Relaxed structures: amorphous SiO2/HfO2 with an oxide layer of 75% Ga and 25% B

Each slab has the added oxide between SiO2 below and HfO2 above. Learned potentials melted, quenched and relaxed it. DFT then relaxed only its middle, for up to 12 steps.

A slab (B2Ga6Hf24O108Si24), relaxed in r2SCAN:
164
Lattice="10.5 0 0 0 10.5 0 0 0 29" pbc="T T F"
O 7.79 6.24 5.446
O 10.41 6.859 5.436
O 4.939 6.402 5.498
O 6.233 4.165 5.671
O 9.533 4.225 5.777
O 2.525 7.428 5.821
O 0.733 9.463 5.808
O 2.498 0.951 5.986
Si 6.339 5.727 6.002
Si 9.263 5.832 6.029
O 10.414 1.648 6.093
O 7.831 2.153 6.068
O 5.089 1.95 6.23
Si 0.988 7.881 6.157
Si 1.001 0.464 6.434
Si 6.422 2.822 6.539
Si 9.294 2.764 6.502
Si 3.802 6.824 6.613
Si 3.625 1.691 6.898
O 2.949 3.075 7.385
O 3.467 5.588 7.647
O 6.349 5.993 7.608
O 4.55 7.909 7.578
O 9.305 6.053 7.653
O 0.857 7.606 7.759
O 0.977 0.293 8.04
O 1.061 4.887 7.996
O 3.947 0.714 8.131
O 9.174 3.035 8.126
O 6.599 3.22 8.126
O 7.126 8.416 8.083
Si 2.572 4.368 8.259
Si 5.906 7.375 8.313
Si 0.24 6.236 8.389
O 9.079 9.995 8.772
O 6.504 0.295 8.876
Si 7.905 3.385 9.103
Si 7.565 9.588 9.102
Si 4.973 0.55 9.339
Si 0.053 10.424 9.296
O 2.697 3.954 9.832
O 8.074 4.823 9.898
O 5.668 7.181 9.898
O 0.302 6.396 9.967
O 10.391 1.226 10.227
O 0.798 9.295 10.184
O 4.442 9.808 10.223
O 4.887 1.86 10.288
O 7.787 2.329 10.327
O 7.426 9.011 10.62
Si 6.445 7.831 11.178
Si 2.366 3.754 11.424
Si 8.153 5.293 11.482
Si 0.518 6.199 11.556
Si 0.116 1.46 11.809
O 1.252 2.635 11.848
O 7.313 6.632 11.812
Si 1.15 9.14 11.765
Si 4.212 9.554 11.804
Si 4.8 1.976 11.892
Si 7.778 2.509 11.939
O 1.791 5.219 11.896
O 9.662 5.475 12.03
O 3.764 3.214 12.146
O 2.735 9.014 12.051
O 0.59 7.68 12.208
O 5.345 8.46 12.213
O 7.586 4.059 12.344
O 0.6 0.028 12.452
O 6.343 1.911 12.479
O 9.197 1.926 12.475
O 4.341 0.528 12.553
O 7.496 10.177 13.812
Hf 5.985 0.637 14.669
O 5.486 2.502 14.969
O 9.044 7.506 14.965
O 0.914 7.753 15.037
B 10.293 7.028 15.292
Ga 8.344 9.493 15.271
O 4.518 9.958 15.273
O 6.588 5.285 15.492
Ga 5.48 3.958 15.938
Ga 7.689 6.605 15.916
O 6.866 8.232 15.894
O 10.335 5.831 15.976
O 9.922 10.135 15.982
Ga 5.11 8.514 16.188
O 7.138 0.375 16.299
O 3.493 4.294 16.329
O 3.796 7.225 16.314
Ga 2.086 7.788 16.354
B 2.66 3.308 16.848
O 2.956 2.018 16.994
O 1.544 3.834 17.599
O 1.855 9.181 17.653
O 5.588 4.101 17.849
O 8.354 6.407 17.753
O 1.79 6.519 17.791
Hf 10.352 10.312 17.847
O 8.858 3.945 17.852
Hf 10.354 5.272 17.86
O 5.096 9.308 17.93
O 5.246 1.267 18.046
Hf 3.717 5.664 17.982
O 5.475 6.592 18.04
O 8.596 9.163 18.011
Hf 3.425 0.339 18.24
Hf 7.051 0.208 18.282
O 8.999 1.172 18.428
Ga 6.913 5.461 18.553
O 1.284 1.069 18.709
Hf 1.846 2.815 19.435
Hf 5.269 2.754 19.409
Hf 8.676 2.86 19.443
O 10.406 6.713 19.382
Hf 1.715 7.971 19.44
Hf 8.696 7.865 19.477
Hf 5.277 8.033 19.513
O 3.497 4.218 19.616
O 3.497 6.94 19.61
O 6.979 1.702 19.718
O 3.532 1.672 19.78
O 0.035 9.261 19.814
O 0.056 3.862 19.851
O 7.038 4.179 19.923
O 6.996 6.867 19.928
O 6.905 9.416 19.928
O 3.373 9.46 19.88
O 1.746 2.999 21.558
O 5.244 2.998 21.558
O 8.744 2.998 21.559
O 1.742 8.248 21.56
O 5.245 8.248 21.562
O 8.744 8.249 21.562
O 1.746 0.274 21.754
O 5.247 0.273 21.754
O 8.744 0.272 21.759
O 1.748 5.524 21.752
O 5.244 5.523 21.755
O 8.745 5.522 21.758
Hf 3.495 4.409 22.043
Hf 6.994 4.41 22.043
Hf 10.496 4.41 22.043
Hf 3.495 9.661 22.043
Hf 6.995 9.659 22.048
Hf 10.495 9.659 22.046
Hf 1.746 1.746 23.141
Hf 5.246 1.744 23.142
Hf 8.745 1.745 23.143
Hf 1.747 6.994 23.142
Hf 5.245 6.994 23.144
Hf 8.746 6.994 23.144
O 3.495 3.037 23.515
O 6.991 3.036 23.514
O 10.496 3.036 23.512
O 3.491 8.288 23.513
O 6.995 8.287 23.519
O 10.495 8.284 23.516
O 3.496 0.597 23.568
O 6.994 0.597 23.573
O 10.496 0.597 23.569
O 3.496 5.847 23.57
O 6.993 5.848 23.568
O 10.498 5.844 23.567

A slab (B2Ga6Hf24O108Si24), relaxed in r2SCAN:
164
Lattice="10.5 0 0 0 10.5 0 0 0 29" pbc="T T F"
O 7.074 5.351 5.481
O 8.519 3.264 5.551
O 4.987 6.878 5.641
O 9.658 9.838 5.672
O 0.181 1.954 5.82
O 0.359 4.674 5.832
O 10.15 7.222 5.843
O 5.812 2.971 5.919
O 2.232 6.563 5.91
O 7.643 7.976 5.921
O 3.707 4.437 5.955
Si 7.146 3.866 6.149
Si 6.57 6.749 6.131
Si 9.993 3.36 6.243
Si 3.713 6.039 6.303
Si 9.18 8.419 6.348
Si 0.732 6.16 6.412
Si 0.029 0.477 6.471
O 3.584 1.677 6.564
Si 4.358 3.107 6.652
O 1.559 10.446 6.68
Si 2.772 0.63 7.522
O 6.54 6.491 7.719
O 7.267 3.893 7.774
O 9.779 0.637 7.916
O 9.819 3.483 7.854
O 3.912 6.239 7.907
O 0.684 6.24 8.042
O 9.44 8.628 7.967
O 3.672 9.899 8.124
O 4.418 3.445 8.223
Si 8.556 4.02 8.729
Si 5.299 6.483 8.731
O 2.139 1.494 8.75
Si 9.726 9.904 8.992
O 8.817 5.601 9.052
O 5.228 7.99 9.313
Si 10.35 5.97 9.405
Si 4.522 9.427 9.444
O 5.612 0.108 9.728
O 0.679 9.984 9.718
Si 4.748 3.837 9.785
O 5.545 5.27 9.766
Si 1.341 0.943 10.064
O 8.55 3.261 10.134
O 8.627 10.063 10.116
O 0.372 4.652 10.22
O 0.228 2.006 10.46
O 5.667 2.649 10.458
O 10.22 7.217 10.478
O 3.456 4.151 10.729
Si 10.039 3.376 10.817
O 3.61 9.287 10.781
Si 5.818 1.119 10.992
O 2.193 0.828 11.404
Si 8.375 10.095 11.71
O 7.159 0.661 11.81
Si 9.331 7.242 11.829
O 8.199 8.44 12.009
Si 3.371 10.386 11.95
O 4.679 0.825 12.099
O 8.459 5.882 12.07
Si 3.244 4.602 12.309
O 9.791 3.592 12.385
O 1.95 5.552 12.596
O 9.493 10.487 12.779
O 4.613 5.245 12.894
O 3.002 3.167 13.065
Si 8.713 4.586 13.076
O 10.152 7.438 13.232
O 7.358 3.839 13.438
O 3.014 9.783 13.388
O 0.821 1.83 13.818
Ga 0.78 5.841 13.956
Ga 5.835 4.655 14.053
Si 2.064 2.72 14.284
O 9.518 5.211 14.357
O 6.753 8.839 14.376
Hf 8.38 7.779 14.501
Hf 10.112 0.533 14.617
O 6.876 6.055 14.921
O 8.277 1.432 15.036
O 1.517 4.098 15.006
O 2.928 1.811 15.333
Hf 3.16 10.05 15.304
O 8.999 9.373 15.443
O 5.187 3.689 15.454
O 1.222 6.693 15.531
Hf 6.965 10.41 15.524
O 5.03 0.435 15.557
O 1.194 10.25 15.727
O 3.154 8.15 15.872
B 7.624 5.76 16.003
B 2.438 7.037 16.064
O 8.432 6.817 16.431
O 10.296 1.721 16.594
Hf 4.578 2.281 16.558
Hf 8.512 2.707 16.665
Ga 1.687 4.613 16.738
O 7.779 4.643 16.787
O 2.921 6.047 16.976
O 6.745 1.791 17.05
O 6.941 9.767 17.422
O 3.128 0.251 17.485
O 3 3.459 17.456
O 10.461 4.537 17.562
Hf 1.081 0.542 17.657
Ga 9.027 5.848 18.026
O 10.264 9.58 18.045
Ga 8.448 9.173 18.213
O 4.949 2.315 18.705
O 8.681 2.429 18.661
O 4.24 8.062 18.768
O 1.501 7.119 18.945
O 8.988 7.542 18.89
Hf 6.73 1.148 19.028
O 1.367 2.117 19.006
Hf 3.372 6.415 18.994
Ga 3.64 9.733 18.959
Hf 3.29 3.145 19.437
Hf 10.359 3.464 19.379
O 4.539 4.894 19.567
O 8.918 4.956 19.631
Hf 0.256 8.311 19.584
O 1.739 9.905 19.602
O 8.268 10.382 19.632
O 1.692 4.623 19.707
O 5.183 10.476 19.663
O 3.335 1.362 21.268
O 6.841 1.358 21.267
O 10.338 1.361 21.271
O 3.335 6.613 21.269
O 6.84 6.609 21.265
O 10.341 6.61 21.265
O 3.339 4.083 21.464
O 6.839 4.081 21.458
O 10.339 4.082 21.466
O 3.338 9.334 21.466
O 6.84 9.331 21.461
O 10.338 9.333 21.461
Hf 5.089 5.197 21.749
Hf 8.589 5.196 21.747
Hf 5.089 10.446 21.75
Hf 1.589 5.198 21.753
Hf 1.587 10.448 21.753
Hf 8.589 10.448 21.752
Hf 3.339 2.61 22.853
Hf 6.838 2.611 22.85
Hf 10.338 2.61 22.857
Hf 3.337 7.861 22.854
Hf 6.839 7.859 22.85
Hf 10.338 7.86 22.851
O 1.588 1.316 23.228
O 5.088 1.314 23.222
O 8.589 1.316 23.227
O 1.586 6.565 23.227
O 5.09 6.563 23.223
O 8.59 6.565 23.22
O 1.589 3.759 23.28
O 5.09 3.756 23.276
O 8.585 3.758 23.278
O 1.586 9.008 23.279
O 5.089 9.005 23.277
O 8.587 9.007 23.278

A slab (B2Ga6Hf24O108Si24), relaxed in r2SCAN:
164
Lattice="10.5 0 0 0 10.5 0 0 0 29" pbc="T T F"
O 1.726 0.815 5.497
O 8.563 4.352 5.551
O 8.873 7.211 5.63
O 9.904 9.843 5.618
O 4.494 1.259 5.696
O 7.326 1.817 5.821
O 9.898 2.016 5.855
O 2.766 3.223 5.878
O 5.592 3.574 6.102
Si 0.227 0.651 6.159
Si 2.967 1.622 6.189
Si 8.563 2.838 6.236
Si 8.208 5.837 6.206
O 6.58 5.995 6.159
Si 5.797 2.002 6.364
O 1.761 5.754 6.383
Si 9.53 8.482 6.446
Si 2.728 4.519 6.832
Si 5.654 4.928 6.967
O 0.451 7.987 7
O 4.114 5.325 7.093
Si 1.43 6.865 7.534
O 8.553 8.902 7.659
O 0.432 0.506 7.775
O 2.876 1.287 7.783
O 8.455 3.114 7.85
O 8.64 5.703 7.777
O 5.712 1.647 7.935
O 2.188 3.916 8.247
O 2.737 7.598 8.164
O 4.39 9.934 8.275
O 6.353 4.644 8.414
Si 7.969 4.474 8.624
Si 1.719 0.686 8.758
O 0.811 6.047 8.786
Si 3.413 8.828 8.935
Si 5.45 0.475 8.961
O 6.681 10.021 9.077
Si 8.082 9.222 9.156
O 2.153 9.744 9.383
Si 1.605 4.838 9.546
O 7.859 7.779 9.939
O 4.376 8.173 10.028
O 8.405 4.438 10.106
O 9.074 10.103 10.061
O 1.339 1.428 10.171
O 5.376 1.284 10.368
O 2.775 5.431 10.546
O 0.603 4.13 10.641
Si 7.636 7.475 11.531
Si 7.897 4.347 11.613
Si 4.696 8.206 11.596
Si 6.217 1.743 11.71
O 6.611 3.356 11.698
Si 8.824 10.259 11.674
Si 1.206 1.005 11.754
O 7.595 0.837 11.895
O 6.067 7.444 11.857
Si 2.52 6.214 11.963
O 0.971 6.687 12.043
O 10.329 0.219 12.136
O 8.008 5.936 12.051
Si 0.168 3.749 12.158
O 3.417 7.518 12.241
O 8.403 8.758 12.239
O 4.844 9.673 12.188
O 9.084 3.507 12.313
O 2.563 0.41 12.377
O 1.047 2.433 12.572
O 5.058 1.576 12.832
Si 4.067 0.304 13.042
O 2.954 5.356 13.317
O 0.465 4.564 13.551
Ga 0.437 6.428 13.763
B 2.965 6.218 14.456
O 9.419 7.003 14.537
O 3.98 10.382 14.593
O 6.399 6.334 14.736
O 3.359 2.563 14.827
O 6.534 2.622 14.882
Hf 1.379 3.123 14.893
O 1.818 6.81 14.881
O 9.899 2.527 15.117
O 4.112 6.462 15.095
O 9.077 10.106 15.058
B 5.3 5.853 15.356
Ga 8.011 6.228 15.473
O 1.377 1.161 15.62
Ga 8.162 3.014 15.561
Ga 4.958 3.077 15.646
Ga 9.507 8.502 15.699
Hf 3.189 0.732 16.162
O 5.294 4.785 16.259
Hf 9.99 0.746 16.37
O 8.182 4.687 16.43
O 1.637 4.092 16.503
O 0.547 8.985 16.546
O 8.251 7.569 16.756
O 8.401 1.877 16.987
O 4.138 2.173 17.243
O 3.08 9.762 17.57
O 5.842 10.059 17.713
O 3.135 6.602 17.753
O 6.046 6.655 17.906
Hf 1.747 8.154 17.914
O 8.513 9.963 17.907
Ga 2.009 5.058 17.953
O 6.309 2.976 18.126
Hf 6.906 4.835 18.132
O 0.585 6.219 18.176
Hf 6.989 8.444 18.161
O 0.354 0.772 18.251
Hf 7.083 1.113 18.288
Hf 4.42 2.835 19.27
Hf 4.431 6.61 19.316
O 0.238 8.452 19.268
Hf 4.226 10.08 19.288
O 8.384 5.197 19.436
Hf 9.807 10.26 19.445
O 2.816 4.555 19.526
O 5.303 4.781 19.47
O 5.483 1.169 19.638
Hf 9.812 6.671 19.618
O 5.393 8.372 19.553
O 3.034 1.276 19.712
O 8.257 8.082 19.716
O 2.884 8.292 19.715
O 8.321 1.177 19.801
O 1.19 3.019 21.337
O 6.439 3.019 21.343
O 1.187 6.521 21.338
O 6.437 6.522 21.343
O 1.187 10.019 21.338
O 6.436 10.02 21.344
O 3.718 3.02 21.536
O 8.966 3.021 21.54
O 3.716 6.52 21.537
O 8.964 6.523 21.541
O 3.715 10.021 21.537
O 8.964 10.021 21.541
Hf 2.604 1.271 21.821
Hf 7.853 1.271 21.829
Hf 2.605 4.769 21.822
Hf 7.855 4.771 21.827
Hf 2.603 8.27 21.822
Hf 7.851 8.272 21.83
Hf 5.19 3.019 22.927
Hf 10.442 3.02 22.925
Hf 5.188 6.519 22.927
Hf 10.441 6.521 22.924
Hf 5.187 10.02 22.928
Hf 10.44 10.02 22.925
O 1.235 1.271 23.292
O 6.484 1.27 23.3
O 1.236 4.768 23.292
O 6.485 4.77 23.297
O 1.235 8.271 23.295
O 4.043 8.27 23.349
O 6.483 8.27 23.302
O 4.043 1.271 23.35
O 9.295 1.271 23.353
O 4.044 4.77 23.351
O 9.296 4.773 23.352
O 9.296 8.272 23.354

A slab (B2Ga6Hf24O108Si24), relaxed in r2SCAN:
164
Lattice="10.5 0 0 0 10.5 0 0 0 29" pbc="T T F"
O 9.453 1.031 5.496
O 2.692 1.472 5.508
O 0.976 9.902 5.488
O 3.265 4.152 5.731
O 9.105 8.671 5.695
O 3.424 9.337 5.681
O 4.354 6.725 5.754
O 8.498 3.562 5.877
Si 9.963 10.041 6.007
O 0.69 3.065 6.126
Si 2.359 10.477 6.103
O 5.934 4.643 6.166
O 8.193 6.123 6.221
Si 9.647 2.476 6.291
Si 2.338 2.895 6.258
Si 4.397 5.188 6.369
Si 4.208 8.184 6.501
Si 7.524 4.675 6.606
Si 8.807 7.499 6.828
O 5.645 8.907 6.78
O 9.979 10.101 7.63
O 2.252 0.192 7.735
O 10.143 7.243 7.691
O 2.799 2.696 7.815
O 9.347 2.107 7.854
O 3.961 5.355 7.937
O 3.351 7.867 7.854
O 7.769 8.031 7.935
O 7.481 0.161 7.981
Si 6.704 9.219 7.965
O 7.533 4.379 8.192
Si 9.003 0.622 8.411
Si 2.952 1.328 8.68
Si 3.072 6.487 8.69
O 1.5 6.109 8.823
O 4.458 0.77 8.943
Si 10.474 6.42 9.042
O 9.878 4.921 9.181
O 5.872 8.933 9.293
O 6.175 2.716 9.527
Si 6.984 4.106 9.652
O 8.929 0.634 9.985
O 2.171 1.309 10.123
O 6.204 5.481 10.084
Si 5.271 1.552 10.193
O 3.696 6.518 10.195
O 0.071 2.657 10.542
Si 9.759 4.029 10.54
O 10.219 7.178 10.469
O 8.169 3.826 10.717
Ga 6.582 9.212 10.865
Si 5.061 6.182 10.987
O 6.031 0.492 11.164
O 4.323 2.485 11.184
Si 1.031 1.571 11.252
Si 9.099 0.064 11.495
O 8.267 9.157 11.514
O 0.242 0.179 11.631
O 5.479 7.702 11.616
O 10.394 4.889 11.756
Si 10.24 6.488 11.955
O 4.773 5.029 12.121
Si 4.834 3.408 12.425
O 8.493 0.977 12.658
O 1.504 2.206 12.693
O 8.823 6.702 12.699
O 1.005 6.954 12.856
O 6.218 2.829 12.985
Ga 6.821 1.136 13.271
Ga 5.359 8.265 13.419
O 3.798 3.206 13.659
O 5.56 10.152 13.698
O 6.381 6.907 13.868
Si 7.885 6.398 13.966
O 3.626 8.4 14.158
Si 1.534 1.946 14.296
O 7.843 4.823 14.375
Hf 2.149 6.98 14.422
O 2.304 0.559 14.551
Ga 3.897 10.235 14.678
O 3.264 5.456 14.94
O 0.087 2.209 15.003
O 7.565 1.682 15.116
Si 3.604 3.893 15.096
O 8.547 7.202 15.227
O 2.207 3.068 15.487
O 0.899 6.917 15.836
B 8.544 1.137 15.947
Hf 7.707 3.711 15.922
O 9.101 10.425 16.044
O 4.851 3.608 16.097
B 7.805 7.315 16.363
O 4.439 10.219 16.365
O 6.553 6.787 16.495
O 9.384 4.618 16.726
Hf 0.319 3.043 16.832
O 8.854 2.133 16.939
O 8.512 7.855 17.417
Ga 10.19 10.1 17.518
O 6.825 4.455 17.628
Hf 0.014 6.446 17.569
O 0.806 1.201 17.694
O 1.224 4.752 17.678
O 6.395 1.492 17.828
O 0.625 8.512 17.875
Hf 5.26 6.626 18.002
Hf 5.149 3.229 18.108
O 3.532 7.527 18.059
Hf 5.074 10.402 18.132
O 5.998 8.554 18.193
O 3.816 1.82 18.36
O 4.069 4.863 18.696
O 8.88 10.186 18.87
O 9.168 6.322 19.207
Hf 2.18 8.414 19.215
Hf 7.702 8.457 19.217
Hf 2.148 1.225 19.29
Hf 7.853 1.451 19.253
Ga 2.259 4.817 19.306
O 3.475 10.014 19.262
O 9.022 3.082 19.373
Hf 7.999 4.753 19.352
O 1.383 6.514 19.606
O 1.536 3.115 19.735
O 6.482 6.517 19.653
O 6.397 3.138 19.795
O 1.058 10.103 19.839
O 6.555 10.243 19.811
O 2.412 1.349 21.392
O 7.663 1.349 21.394
O 2.412 4.843 21.39
O 7.661 4.845 21.395
O 2.41 8.348 21.388
O 7.659 8.347 21.393
O 5.134 1.344 21.582
O 10.384 1.352 21.589
O 5.133 4.841 21.587
O 10.382 4.847 21.586
O 5.132 8.343 21.585
O 10.382 8.348 21.588
Hf 1.001 3.1 21.877
Hf 6.251 3.094 21.875
Hf 0.996 6.597 21.872
Hf 6.247 6.593 21.876
Hf 0.998 10.099 21.875
Hf 6.249 10.095 21.875
Hf 3.666 1.343 22.976
Hf 8.915 1.348 22.979
Hf 3.663 4.841 22.976
Hf 8.914 4.846 22.979
Hf 3.66 8.342 22.973
Hf 8.911 8.346 22.978
O 2.366 6.598 23.343
O 2.368 10.094 23.348
O 2.371 3.097 23.352
O 4.813 3.09 23.401
O 7.62 3.097 23.352
O 10.063 3.1 23.405
O 4.808 6.591 23.4
O 7.616 6.6 23.351
O 10.059 6.596 23.401
O 4.81 10.093 23.397
O 7.617 10.097 23.35
O 10.059 10.099 23.4

A slab (B2Ga6Hf24O108Si24), relaxed in r2SCAN:
164
Lattice="10.5 0 0 0 10.5 0 0 0 29" pbc="T T F"
O 9.097 1.572 5.361
O 8.231 4.339 5.449
O 7.171 6.848 5.451
O 8.261 9.441 5.506
O 0.413 10.182 5.75
Si 9.341 0.075 6.012
O 5.529 4.785 6.121
Si 7.1 5.345 6.131
Si 7.196 8.347 6.138
O 3.192 10.084 6.101
Si 8.939 3.014 6.152
O 5.653 8.899 6.156
O 5.599 0.946 6.335
O 2.897 3.779 6.574
O 10.487 3.394 6.663
Si 4.717 10.113 6.721
Si 1.708 10.411 6.733
O 1.726 1.472 7.172
O 7.702 2.66 7.176
Si 1.526 3.075 7.237
Si 4.393 4.19 7.179
Si 6.295 1.896 7.473
O 9.164 0.213 7.629
O 7.541 5.536 7.691
O 7.702 8.119 7.668
O 5.116 2.912 7.875
O 1.435 9.415 7.99
O 4.487 10.1 8.331
O 4.138 5.215 8.412
Si 7.386 6.855 8.634
O 6.744 0.899 8.665
O 1.603 3.578 8.77
O 3.321 7.698 8.842
Si 8.28 0.438 8.95
Si 2.972 9.279 8.873
O 5.848 6.997 9.133
Si 4.332 6.527 9.31
O 8.933 1.627 9.85
O 8.431 6.651 9.877
O 8.243 9.624 9.897
Si 1.775 3.065 10.281
O 3.352 2.724 10.396
O 2.625 9.727 10.388
O 0.924 1.707 10.601
O 4.203 6.259 10.908
Si 9.894 1.62 11.162
O 1.343 4.169 11.344
O 5.266 1.392 11.414
Si 8.294 6.689 11.492
Si 8.425 9.677 11.505
Si 4.381 2.724 11.619
O 5.329 4.02 11.648
O 6.808 6.176 11.808
O 9.658 0.153 11.879
Si 5.276 5.613 11.944
O 8.636 8.173 12.024
Si 2.895 9.519 11.975
O 4.516 9.407 12.137
O 9.607 2.813 12.191
O 7.079 10.171 12.219
Si 5.568 0.135 12.372
O 9.351 5.892 12.506
O 2.112 8.219 12.547
O 2.423 0.309 12.862
O 3.514 2.694 13.026
Hf 0.438 3.996 13.106
O 1.721 5.64 13.415
O 4.928 5.946 13.481
Si 2.564 1.633 13.781
Si 1.796 7.168 13.754
O 5.363 0.668 13.869
Si 9.52 6.274 14.137
O 1.108 2.303 14.161
O 7.209 3.996 14.418
O 0.194 7.477 14.387
Ga 6.264 5.48 14.562
O 9.999 4.866 14.721
O 8.122 6.709 14.863
O 2.8 7.573 14.992
O 2.994 1.331 15.335
O 1.729 9.577 15.545
B 2.905 8.824 15.563
Hf 4.948 0.686 15.727
O 8.907 1.775 15.794
Ga 7.743 3.176 15.904
O 4.07 9.276 16.097
O 6.529 9.884 16.163
Hf 0.816 1.185 16.255
O 6.05 5.896 16.326
Ga 0.437 8.475 16.259
Ga 8.15 0.232 16.438
O 6.014 2.306 16.422
O 9.929 10.095 16.511
Hf 8.046 6.352 16.925
O 9.78 7.343 17.078
O 8.172 4.347 17.417
O 0.495 2.677 17.553
O 3.264 4.468 17.553
Ga 4.75 5.516 17.612
O 1.777 0.521 17.845
O 4.602 0.519 17.913
O 1.588 7.837 17.851
O 7.098 7.815 17.902
Hf 5.427 9.023 17.925
O 4.416 7.302 17.981
O 7.362 0.761 18.096
Hf 5.668 2.17 18.447
O 5.809 4.192 18.514
B 0.29 2.354 18.864
O 8.863 6.204 19.137
Hf 0.013 7.558 19.082
O 9.632 1.812 19.322
Hf 2.871 0.42 19.406
Hf 2.802 4.104 19.413
O 3.888 2.334 19.533
Hf 7.585 4.451 19.47
Hf 2.933 7.504 19.474
O 9.143 9.018 19.533
O 3.98 9.251 19.498
Hf 8.354 0.36 19.708
Ga 7.603 7.703 19.73
O 1.273 2.589 19.838
O 3.776 5.73 19.875
O 1.192 6.106 19.922
O 6.591 9.378 19.939
O 6.931 2.413 20
O 1.381 9.193 20.02
O 6.589 6.042 20.067
O 2.535 0.643 21.626
O 7.787 0.65 21.632
O 2.537 4.146 21.627
O 7.787 4.14 21.632
O 2.537 7.644 21.631
O 7.786 7.645 21.631
O 0.008 0.644 21.821
O 5.259 0.646 21.822
O 0.009 4.146 21.823
O 5.259 4.144 21.825
O 0.008 7.645 21.825
O 5.26 7.644 21.826
Hf 1.123 2.395 22.108
Hf 6.377 2.395 22.118
Hf 1.125 5.896 22.113
Hf 6.373 5.894 22.115
Hf 1.124 9.395 22.111
Hf 6.374 9.396 22.113
Hf 3.787 0.643 23.211
Hf 9.04 0.644 23.216
Hf 3.787 4.143 23.214
Hf 9.039 4.144 23.216
Hf 3.788 7.643 23.215
Hf 9.038 7.644 23.215
O 2.493 2.396 23.581
O 4.935 2.392 23.64
O 7.744 2.398 23.595
O 10.188 2.393 23.636
O 2.493 5.895 23.588
O 4.935 5.893 23.639
O 7.744 5.896 23.588
O 10.186 5.894 23.639
O 2.493 9.399 23.586
O 4.934 9.394 23.637
O 7.744 9.398 23.586
O 10.186 9.395 23.639

A slab (B2Ga6Hf24O108Si24), relaxed in r2SCAN:
164
Lattice="10.5 0 0 0 10.5 0 0 0 29" pbc="T T F"
O 8.244 7.063 5.345
O 8.393 4.509 5.356
O 7.973 9.884 5.43
O 0.347 5.81 5.567
O 7.394 2.097 5.698
O 5.726 4.216 5.83
O 3.001 4.612 5.859
Si 9.213 5.822 5.882
O 9.852 1.128 6.034
Si 7.237 3.66 6.134
Si 8.248 0.815 6.206
Si 8.273 8.459 6.187
O 0.649 3.451 6.277
Si 1.443 4.853 6.37
O 4.195 2.248 6.467
Si 4.308 3.884 6.554
O 9.821 8.393 6.623
Si 0.405 1.994 6.914
O 1.873 1.411 7.164
O 1.326 9.439 7.434
O 9.158 5.789 7.509
Si 3.43 1.327 7.554
O 7.431 8.527 7.602
O 7.485 3.846 7.747
O 3.8 10.243 7.659
O 7.784 0.582 7.76
O 1.698 5.361 7.901
Si 0.031 8.687 8.026
O 4.382 4.26 8.158
O 3.086 7.684 8.221
O 10.147 2.132 8.309
Si 2.68 9.255 8.281
Si 8.338 4.94 8.605
Si 7.905 9.722 8.641
Si 1.965 6.646 8.84
O 0.535 7.417 8.897
O 3.798 1.893 9.026
O 9.495 9.501 8.97
Si 4.399 3.33 9.485
O 9.35 4.227 9.61
O 7.316 5.648 9.671
Si 10.144 2.841 9.775
O 2.526 9.641 9.877
O 7.102 9.765 9.978
O 5.867 3.522 10.097
O 1.106 3.37 10.238
O 2.21 5.98 10.272
O 3.531 3.812 10.738
Si 6.542 4.816 10.849
O 9.489 1.875 10.881
Si 2.091 4.479 10.874
O 4.851 10.389 10.996
Si 3.402 9.718 11.257
Si 6.344 9.919 11.377
O 5.469 5.893 11.546
O 3.743 8.141 11.688
O 7.436 3.755 11.847
Ga 8.168 1.901 12.082
O 6.291 8.432 12.053
Si 5.083 7.351 12.21
O 7.064 0.514 12.3
O 2.694 0.139 12.375
O 1.836 4.717 12.433
O 7.958 6.066 12.47
B 8.218 6.872 13.483
O 8.971 7.988 13.506
O 9.922 4.424 13.554
Si 0.994 4.323 13.717
Hf 7.964 4.373 13.677
Ga 2.465 1.177 13.83
O 8.559 2.245 13.927
O 4.855 7.177 13.852
O 1.264 2.7 14.05
O 6.031 4.049 14.227
O 1.111 0.156 14.592
O 7.827 6.237 14.745
O 5.251 9.693 14.716
B 9.359 8.332 14.773
O 1.328 5.362 14.892
Si 4.479 8.299 14.975
O 2.872 8.558 15.042
O 3.761 1.523 15.126
O 0.184 8.309 15.077
Hf 10.114 1.976 15.336
Si 1.437 9.281 15.372
Si 5.356 4.115 15.643
O 3.722 4.127 15.716
O 8.355 8.577 15.681
Hf 5.558 0.713 15.912
Ga 6.958 6.937 16.194
Ga 2.267 5.158 16.332
O 5.2 7.753 16.391
O 5.835 2.745 16.488
O 9.625 0.455 16.604
O 1.302 1.809 16.599
O 9.655 3.417 16.565
O 6.053 5.229 16.638
Hf 3.142 2.398 17.047
O 1.468 9.512 16.988
O 6.945 0.038 17.277
Ga 8.747 9.311 17.331
O 4.32 0.6 17.434
O 2.688 6.475 17.474
O 1.794 4.079 17.838
O 7.303 7.716 17.89
O 9.957 7.865 17.968
Hf 0.537 0.704 18.144
O 4.241 3.77 18.221
Hf 6.301 3.91 18.417
O 7.932 5.11 18.45
Hf 1.482 7.87 18.361
O 7.925 2.574 18.508
O 3.507 8.635 18.479
Hf 9.617 3.848 18.589
Hf 5.327 7.802 18.614
O 2.449 1.49 18.79
O 9.085 10.206 19.028
Hf 7.269 0.82 19.098
Ga 8.692 6.78 19.082
Hf 3.045 5.007 19.216
Hf 3.583 10.474 19.216
O 5.005 5.956 19.314
O 0.094 2.242 19.38
O 5.666 2.167 19.442
O 10.2 5.615 19.438
O 1.323 9.701 19.491
O 5.594 9.584 19.659
O 1.995 6.617 19.918
O 7.247 6.945 20.44
O 9.595 7.807 20.689
O 9.066 3.689 20.905
O 3.937 4.181 21.023
O 6.568 0.799 21.132
O 6.465 4.246 21.142
O 4.004 7.651 21.148
Hf 10.362 9.711 21.098
O 3.954 0.801 21.183
O 9.275 0.904 21.161
Hf 0.513 6.27 21.349
O 1.183 4.274 21.366
Hf 5.444 2.528 21.519
Hf 5.55 6.061 21.549
Hf 0.112 2.472 21.626
O 1.255 0.615 21.691
O 1.276 8.219 21.896
Hf 5.351 9.74 21.862
Hf 8.126 7.482 22.221
O 6.15 8.009 22.351
Hf 8.037 4.174 22.544
O 9.429 5.907 22.556
Hf 7.905 0.861 22.697
Hf 2.731 4.277 22.669
O 8.865 9.382 22.659
Hf 2.83 0.997 22.83
Hf 2.971 7.623 22.806
O 6.798 2.613 23.027
O 6.999 5.848 23.046
O 4.077 2.598 23.059
O 4.156 5.889 23.068
O 1.701 6.032 23.11
O 9.273 2.531 23.179
O 1.6 2.607 23.231
O 3.532 9.578 23.254
O 6.288 10.418 23.437
